Relaxed crystal structures

MnPd4 (Cmmm), relaxed in r2SCAN:
{"group": "Cmmm", "cell": {"a": 3.883, "b": 19.586, "c": 3.907}, "sites": [["Mn", "4i", 0, 0.1, 0], ["Pd", "2b", 0.5, 0, 0], ["Pd", "2d", 0, 0, 0.5], ["Pd", "4i", 0, 0.3015, 0], ["Pd", "4j", 0, 0.199, 0.5], ["Pd", "4j", 0, 0.4007, 0.5]]}
